Relaxed structures from a DFT study of an N vacancy near the interface of SiO2 on the polar faces of GaN

They can include metastable forms and reference structures, such as a clean host or a free molecule. Learned potentials proposed many of the starting structures, and made any amorphous part.

A reaction's end (Ga79H7N74O73Si33, charge +2), relaxed in r2SCAN:
266
Lattice="11.4786 0 0 -0.4415 11.4701 0 0.483 -0.349 25.1699" pbc="T T T"
N 2.315 8.86 0.44
N 8.469 7.211 0.524
N 4.607 11.129 0.604
N 9.395 4.193 0.712
N 3.239 5.748 0.722
N 0.131 6.491 0.725
N 5.424 8.028 0.69
N 6.263 4.895 0.756
N 10.721 9.573 0.834
N 1.9 0.472 0.857
N 10.328 1.199 0.913
N 7.211 1.939 0.905
N 1.026 3.48 0.854
N 7.733 10.37 0.857
N 4.127 2.737 0.976
Ga 10.266 7.745 1.247
Ga 4.086 9.364 1.206
Ga 3.732 0.895 1.338
Ga 8.028 5.442 1.267
Ga 1.896 7.076 1.255
Ga 7.211 8.562 1.321
Ga 1.043 10.1 1.31
Ga 6.769 0.127 1.379
Ga 8.992 2.44 1.434
Ga 2.779 4.011 1.431
Ga 11.137 4.749 1.356
Ga 5.014 6.219 1.365
Ga 0.577 1.716 1.497
Ga 5.897 3.2 1.526
Ga 9.468 10.902 1.492
N 4.113 9.329 3.223
N 3.698 0.901 3.335
N 11.165 4.73 3.327
N 8.079 5.503 3.272
N 5.01 6.269 3.318
N 1.92 7.058 3.25
N 10.27 7.785 3.253
N 7.21 8.546 3.288
N 1.042 10.08 3.284
N 6.771 0.132 3.354
N 0.601 1.689 3.428
N 8.971 2.445 3.399
N 5.891 3.201 3.449
N 2.786 3.989 3.375
N 9.436 10.857 3.425
Ga 3.239 5.784 3.933
Ga 0.145 6.53 3.881
Ga 8.526 7.27 3.926
Ga 5.433 8.063 3.911
Ga 2.371 8.827 3.915
Ga 10.763 9.554 3.93
Ga 4.564 11.089 3.948
Ga 1.932 0.388 3.95
Ga 10.308 1.179 4.019
Ga 7.212 1.908 4.008
Ga 4.104 2.689 3.987
Ga 1.021 3.483 3.989
Ga 9.395 4.245 3.954
Ga 6.334 5.008 3.973
Ga 7.655 10.326 3.96
N 1.919 0.39 5.921
N 1.025 3.469 5.937
N 9.396 4.24 5.927
N 6.33 5.008 5.942
N 3.265 5.774 5.893
N 0.162 6.523 5.872
N 8.534 7.279 5.921
N 5.455 8.059 5.906
N 2.381 8.836 5.894
N 10.773 9.57 5.899
N 7.662 10.327 5.937
N 4.573 11.094 5.931
N 10.312 1.167 5.986
N 7.204 1.919 5.962
N 4.106 2.701 5.951
Ga 3.679 0.9 6.529
Ga 8.968 2.448 6.542
Ga 5.883 3.218 6.541
Ga 2.786 4.006 6.529
Ga 11.172 4.738 6.507
Ga 1.942 7.045 6.482
Ga 10.318 7.798 6.487
Ga 7.212 8.556 6.549
Ga 1.045 10.086 6.547
Ga 9.439 10.824 6.54
Ga 6.782 0.13 6.56
Ga 0.62 1.678 6.553
Ga 8.082 5.501 6.564
Ga 5.013 6.285 6.563
Ga 4.139 9.317 6.564
N 1.973 7.048 8.422
N 6.799 0.128 8.535
N 3.675 0.908 8.495
N 0.636 1.677 8.543
N 8.956 2.441 8.499
N 5.876 3.229 8.51
N 2.766 4.03 8.482
N 11.159 4.721 8.471
N 10.329 7.803 8.463
N 1.045 10.091 8.542
N 9.456 10.809 8.513
N 8.073 5.496 8.591
N 5.036 6.291 8.554
N 7.245 8.549 8.57
N 4.166 9.314 8.566
Ga 10.304 1.157 9.029
Ga 4.074 2.73 9.043
Ga 0.214 6.516 8.968
Ga 8.591 7.279 9.026
Ga 7.184 1.938 9.117
Ga 1.026 3.493 9.124
Ga 9.413 4.201 9.127
Ga 2.362 8.796 9.123
Ga 4.573 11.139 9.105
Ga 1.949 0.386 9.177
Ga 6.284 4.984 9.219
Ga 3.258 5.787 9.166
Ga 5.501 8.04 9.226
Ga 10.779 9.554 9.185
Ga 7.702 10.338 9.19
N 0.283 6.507 10.838
N 10.311 1.141 10.946
N 3.982 2.756 10.936
H 8.891 7.279 10.922
N 7.142 1.97 11.088
N 9.403 4.154 11.115
N 3.282 5.792 11.097
N 2.363 8.808 11.084
N 7.745 10.386 11.142
N 4.54 11.178 11.091
N 0.952 3.497 11.163
N 10.797 9.471 11.222
N 1.947 0.4 11.284
N 6.2 4.944 11.264
N 5.493 8.089 11.293
Ga 0.547 1.665 11.507
Ga 4.088 9.383 11.475
Ga 11.144 4.868 11.602
Ga 6.776 0.21 11.729
Ga 3.745 1.047 11.733
Ga 8.973 2.315 11.675
Ga 5.69 3.086 11.719
Ga 10.49 7.623 11.662
Ga 2.763 4.035 11.783
Ga 1.946 7.006 11.786
Ga 9.536 10.855 11.755
Ga 7.948 5.065 11.883
Ga 1.087 10.039 11.927
Ga 4.928 6.295 12.013
Ga 6.898 9.021 12.22
O 10.59 6.179 13.006
O 4.925 1.983 13.194
H 2.782 3.956 13.304
H 1.684 6.899 13.285
O 6.11 10.692 13.27
O 10.668 -0.002 13.353
O 8.753 1.845 13.406
O 8.15 5.604 13.536
O 1.409 9.714 13.658
O 4.816 6.418 13.82
O 7.587 8.805 13.889
Si 9.608 5.699 14.24
Si 9.651 0.839 14.315
Si 7.012 10.186 14.589
Si 4.949 2.412 14.806
O 6.046 3.634 14.839
O 10.1 4.263 14.776
O 3.134 8.086 14.923
Si 2.313 9.484 14.964
O 3.43 10.678 14.977
O 8.186 11.226 14.972
Si 3.918 6.686 15.151
O 3.491 2.894 15.307
O 2.828 5.472 15.31
O 10.505 1.712 15.373
O 9.672 6.844 15.356
O 0.938 3.533 15.578
O 5.447 1.151 15.678
Si 10.842 3.236 15.826
O 5.913 10.114 15.759
Si 2.459 4.011 15.911
O 7.4 5.812 16.019
Si 4.617 11.071 16.015
Si 6.753 4.305 16.158
O 1.452 9.552 16.307
Si 8.508 6.944 16.479
O 4.78 6.799 16.55
O 7.854 3.251 16.673
O 8.137 8.519 16.664
O 10.432 9.889 16.877
O 5.579 4.439 17.263
O 10.3 3.412 17.355
O 2.546 4.076 17.497
Si 0.428 9.604 17.534
Si 8.965 9.643 17.528
O 4.127 10.866 17.524
O 8.015 10.936 17.704
Si 5.235 5.919 17.865
O 9.091 6.489 17.907
Si 8.8 3.191 18.005
O 0.463 8.178 18.315
O 0.856 10.811 18.544
O 6.572 6.395 18.692
O 8.599 1.799 18.781
Si 2.679 4.845 18.906
O 4.009 5.782 18.893
Si 7.968 0.324 19.006
O 9.322 9.184 19.039
Si 4.83 -0.145 19.063
O 6.374 0.323 19.143
O 8.332 4.342 19.052
Si 8.108 5.95 19.085
O 1.404 5.804 19.166
O 3.942 1.182 19.326
Si 0.955 7.301 19.592
O 2.825 3.655 19.965
O 4.003 10.056 20.016
Si 1.15 -0.147 20.089
O 2.251 8.033 20.222
O 1.596 1.39 20.337
Si 3.066 2.109 20.336
Si 9.379 10.099 20.389
O 8.103 11.088 20.352
O 8.574 6.582 20.485
O 10.651 11.083 20.511
O 11.206 7.141 20.657
Si 2.846 9.363 20.935
O 1.645 10.438 21.058
Si 9.744 7.354 21.309
O 9.418 8.935 21.494
O 3.918 2.221 21.705
O 5.355 0.065 22.317
O 3.242 8.922 22.454
Si 4.829 1.495 22.81
O 9.668 6.748 22.836
O 5.733 8.97 23.404
O 4.939 4.485 23.504
O 1.125 7.65 23.518
O 6.05 2.247 23.582
O 9.78 2.226 23.634
O 8.381 4.427 23.649
O 11.081 4.584 23.55
O 2.34 5.041 23.57
O 1.134 1.193 23.738
O 6.978 6.562 23.659
O 7.802 -0.244 23.81
O 4.281 6.922 23.808
Si 2.3 8.7 23.773
O 9.927 10.647 23.835
Ga 5.612 10.715 23.755
Ga 0.774 5.899 23.922
O 8.32 8.631 23.86
O 1.656 10.2 23.882
O 3.719 1.028 23.97
Ga 6.619 4.012 23.963
Si 8.534 7.043 23.95
Ga 10.868 0.892 24.098
Si 9.806 3.768 24.051
Si 3.791 5.389 24.088
Si 5.745 7.569 24.082
Si 8.457 10.17 24.25
Si 2.325 0.279 24.262
H 7.666 1.56 25.048
H 1.519 3.078 24.999
H 11.148 9.345 24.987
H 4.697 2.414 25.13

A reaction's end (Ga79H7N74O73Si33, charge +2), relaxed in r2SCAN:
266
Lattice="11.4786 0 0 -0.4415 11.4701 0 0.483 -0.349 25.1699" pbc="T T T"
N 2.301 8.852 0.431
N 8.456 7.204 0.515
N 4.592 11.115 0.597
N 9.379 4.185 0.699
N 6.246 4.886 0.747
N 3.221 5.738 0.714
N 0.114 6.483 0.707
N 5.409 8.014 0.685
N 1.881 0.463 0.842
N 1.006 3.473 0.841
N 10.706 9.564 0.82
N 7.721 10.356 0.848
N 10.312 1.193 0.901
N 7.195 1.932 0.893
N 4.106 2.729 0.959
Ga 8.012 5.432 1.25
Ga 1.875 7.066 1.239
Ga 10.251 7.737 1.233
Ga 4.069 9.351 1.196
Ga 3.713 0.888 1.318
Ga 11.12 4.743 1.343
Ga 7.195 8.551 1.31
Ga 1.025 10.093 1.296
Ga 6.755 0.119 1.359
Ga 8.975 2.434 1.421
Ga 2.758 4 1.418
Ga 4.994 6.207 1.358
Ga 0.561 1.708 1.485
Ga 5.875 3.188 1.511
Ga 9.456 10.895 1.476
N 1.891 7.049 3.238
N 10.249 7.779 3.239
N 4.087 9.321 3.221
N 6.748 0.128 3.334
N 3.671 0.898 3.318
N 11.142 4.726 3.315
N 8.057 5.495 3.255
N 4.981 6.259 3.319
N 7.185 8.539 3.284
N 1.016 10.076 3.27
N 0.579 1.683 3.415
N 8.947 2.441 3.387
N 5.862 3.191 3.435
N 2.759 3.979 3.361
N 9.417 10.852 3.411
Ga 1.908 0.381 3.941
Ga 9.373 4.24 3.945
Ga 3.201 5.77 3.917
Ga 0.117 6.523 3.879
Ga 8.508 7.259 3.904
Ga 5.407 8.054 3.894
Ga 2.335 8.817 3.898
Ga 10.74 9.546 3.921
Ga 7.634 10.329 3.934
Ga 4.539 11.094 3.924
Ga 10.286 1.176 4.006
Ga 7.187 1.903 3.993
Ga 4.075 2.682 3.981
Ga 0.994 3.477 3.98
Ga 6.315 4.992 3.952
N 1.891 0.382 5.91
N 7.17 1.914 5.945
N 4.07 2.697 5.949
N 0.99 3.464 5.924
N 9.366 4.245 5.917
N 6.307 4.99 5.921
N 3.21 5.757 5.88
N 0.126 6.518 5.873
N 8.512 7.269 5.896
N 5.42 8.048 5.928
N 2.331 8.825 5.878
N 10.743 9.561 5.891
N 7.636 10.336 5.911
N 4.542 11.105 5.908
N 10.283 1.168 5.967
Ga 6.75 0.131 6.55
Ga 3.642 0.9 6.539
Ga 0.593 1.674 6.546
Ga 8.935 2.45 6.524
Ga 5.85 3.204 6.541
Ga 2.739 3.989 6.544
Ga 11.144 4.729 6.517
Ga 4.964 6.229 6.497
Ga 1.9 7.036 6.488
Ga 10.284 7.794 6.496
Ga 7.219 8.562 6.479
Ga 4.075 9.343 6.492
Ga 9.417 10.827 6.522
Ga 8.051 5.501 6.562
Ga 1.008 10.088 6.555
N 1.928 7.042 8.43
N 6.762 0.126 8.524
N 3.641 0.896 8.502
N 0.608 1.669 8.516
N 8.913 2.454 8.467
N 5.836 3.225 8.505
N 2.711 4.011 8.499
N 11.13 4.714 8.477
N 4.974 6.242 8.521
N 10.271 7.807 8.478
N 7.217 8.564 8.535
N 4.103 9.335 8.525
N 1.018 10.09 8.547
N 9.431 10.809 8.484
N 8.023 5.512 8.582
Ga 5.433 8.035 8.748
Ga 10.274 1.173 8.992
Ga 0.159 6.514 8.988
Ga 7.157 1.941 9.119
Ga 4.036 2.721 9.059
Ga 9.374 4.211 9.119
Ga 8.538 7.282 9.095
Ga 2.318 8.788 9.142
Ga 4.544 11.145 9.128
Ga 1.904 0.397 9.219
Ga 0.969 3.456 9.181
Ga 6.253 4.968 9.235
Ga 3.191 5.765 9.184
Ga 10.751 9.561 9.196
Ga 7.684 10.363 9.166
N 10.246 1.182 10.873
N 3.958 2.742 10.948
N 0.18 6.544 10.856
N 7.119 1.936 11.077
N 9.346 4.195 11.081
N 3.211 5.767 11.113
N 2.392 8.785 11.084
N 7.767 10.36 11.118
N 4.536 11.139 11.109
N 0.876 3.443 11.219
N 10.795 9.498 11.238
N 1.919 0.401 11.284
N 6.169 4.923 11.264
Ga 8.928 2.358 11.644
Ga 11.096 4.867 11.62
Ga 10.267 7.62 11.636
Ga 4.108 9.362 11.564
Ga 6.796 0.14 11.715
Ga 0.434 1.58 11.721
Ga 5.679 3.049 11.738
Ga 9.568 10.925 11.687
Ga 3.724 1.03 11.753
Ga 2.693 3.985 11.805
Ga 1.865 7.007 11.796
Ga 7.933 5.173 11.867
N 5.5 8.085 11.931
Ga 1.103 10.03 11.922
Ga 7.445 8.659 11.994
Ga 4.852 6.156 12.076
O 10.561 6.115 13.024
H 5.486 8.12 12.968
O 10.961 0.366 13.185
O 4.878 2.031 13.219
H 2.741 3.963 13.329
H 1.648 6.911 13.302
O 8.931 2.022 13.417
O 6.225 11.239 13.44
O 8.128 5.506 13.582
O 1.529 9.772 13.648
O 7.563 8.963 13.781
O 4.809 6.219 13.895
Si 9.833 0.984 14.265
Si 9.59 5.667 14.269
Si 7.127 10.386 14.468
Si 4.959 2.447 14.831
O 3.248 8.086 14.832
O 8.516 11.196 14.79
O 6.087 3.638 14.867
O 10.104 4.286 14.899
Si 2.427 9.487 14.949
O 3.575 10.645 14.973
Si 3.929 6.656 15.191
O 3.51 2.966 15.32
O 9.649 6.872 15.325
O 2.767 5.534 15.406
O 10.596 1.749 15.451
O 5.431 1.215 15.747
O 0.961 3.576 15.66
O 6.126 10.264 15.741
Si 10.877 3.278 15.923
Si 2.478 4.043 15.97
O 7.405 5.838 16.045
Si 4.75 11.096 16.008
Si 6.782 4.319 16.181
O 1.56 9.504 16.293
Si 8.529 6.961 16.489
O 4.79 6.819 16.583
O 7.893 3.286 16.721
O 8.185 8.534 16.69
O 10.523 9.85 16.854
O 5.606 4.46 17.287
O 10.336 3.426 17.451
Si 0.516 9.564 17.511
Si 9.05 9.653 17.514
O 4.239 10.817 17.507
O 2.613 4.064 17.552
O 8.152 10.986 17.69
Si 5.27 5.939 17.891
O 9.127 6.476 17.905
Si 8.821 3.217 18.062
O 0.536 8.143 18.303
O 0.94 10.773 18.522
O 6.607 6.427 18.706
O 8.618 1.825 18.832
Si 2.742 4.847 18.949
O 4.055 5.807 18.932
Si 4.905 -0.175 19.045
Si 8.043 0.324 19.004
O 9.401 9.19 19.029
O 6.451 0.28 19.136
O 8.346 4.364 19.109
Si 8.14 5.974 19.098
O 1.455 5.786 19.217
O 4.022 1.161 19.309
Si 1.003 7.29 19.606
O 2.918 3.655 19.997
O 4.06 10.036 20.01
Si 1.218 -0.148 20.051
O 2.285 8.041 20.242
O 1.653 1.396 20.263
Si 3.132 2.092 20.306
Si 9.453 10.103 20.377
O 8.172 11.082 20.35
O 8.604 6.625 20.489
O 10.722 11.093 20.483
O 11.245 7.136 20.663
Si 2.894 9.372 20.936
O 1.713 10.47 21.051
Si 9.787 7.369 21.314
O 9.494 8.954 21.499
O 3.939 2.183 21.701
O 5.37 0.04 22.312
O 3.261 8.935 22.468
Si 4.84 1.465 22.809
O 9.686 6.751 22.839
O 5.742 8.95 23.398
O 4.926 4.464 23.501
O 11.073 4.566 23.538
O 1.131 7.635 23.497
O 6.049 2.228 23.589
O 9.765 2.214 23.623
O 8.37 4.418 23.638
O 2.329 5.028 23.561
O 1.128 1.189 23.724
O 6.979 6.55 23.653
O 7.793 -0.251 23.813
O 4.278 6.905 23.797
O 8.319 8.624 23.84
Si 2.292 8.695 23.762
O 9.92 10.641 23.831
Ga 5.608 10.69 23.753
Ga 0.762 5.888 23.902
Si 8.534 7.038 23.937
O 1.626 10.186 23.874
O 3.719 0.992 23.96
Si 9.794 3.757 24.037
Ga 6.609 3.998 23.951
Ga 10.861 0.887 24.084
Si 3.78 5.375 24.078
Si 5.74 7.549 24.074
Si 2.312 0.266 24.245
Si 8.451 10.16 24.239
H 7.648 1.556 25.035
H 1.498 3.071 24.986
H 11.133 9.338 24.972
H 4.679 2.411 25.114
